Relaxed structures from a DFT study of a free-standing (011) film of 8 cation layers cut from polar orthorhombic (Pca21) HfO2; polar axis c, in-plane lattice relaxed, with areas as cut, bare, faces named by its polarization as cut

They can include metastable forms, forms that only their symmetry keeps from distorting, and reference structures, such as a clean host or a free molecule. Many lattices were held, and may come from another functional. Learned potentials proposed many of the starting structures, and made any amorphous part.

A film (16 Hf and 32 O atoms), relaxed in r2SCAN+rVV10 with the lattice free:
48
Lattice="5.3736 0.0001 0 0.0001 6.7168 0 0 0 27.3" pbc="T T F"
O 2.83 1.467 7.023
O 2.831 4.826 7.023
O 0.324 1.467 7.1
O 0.324 4.826 7.1
Hf 1.632 3.146 7.486
Hf 1.632 6.505 7.486
Hf 4.267 1.467 8.576
Hf 4.267 4.826 8.576
O 3.085 3.147 8.906
O 3.085 6.505 8.906
O 0.295 3.146 9.049
O 0.295 6.505 9.049
O 4.503 1.467 10.764
O 4.503 4.826 10.764
O 1.722 1.467 10.869
O 1.722 4.825 10.869
Hf 0.587 3.146 11.173
Hf 0.587 6.505 11.173
Hf 3.187 1.467 12.385
Hf 3.187 4.825 12.385
O 2.055 3.146 12.684
O 2.055 6.505 12.684
O 4.645 3.146 12.777
O 4.645 6.505 12.777
O 3.506 1.467 14.523
O 3.506 4.826 14.523
O 0.723 1.467 14.616
O 0.723 4.825 14.616
Hf 4.964 3.146 14.915
Hf 4.965 6.505 14.915
Hf 2.191 1.467 16.127
Hf 2.191 4.825 16.127
O 1.056 3.146 16.43
O 1.056 6.505 16.43
O 3.649 3.146 16.536
O 3.649 6.505 16.536
O 2.483 1.467 18.251
O 2.483 4.825 18.251
O 5.067 1.467 18.394
O 5.067 4.825 18.394
Hf 3.885 3.146 18.724
Hf 3.885 6.504 18.724
Hf 1.147 1.467 19.814
Hf 1.147 4.825 19.814
O 2.454 3.146 20.2
O 2.454 6.504 20.2
O 5.321 3.146 20.277
O 5.321 6.504 20.277
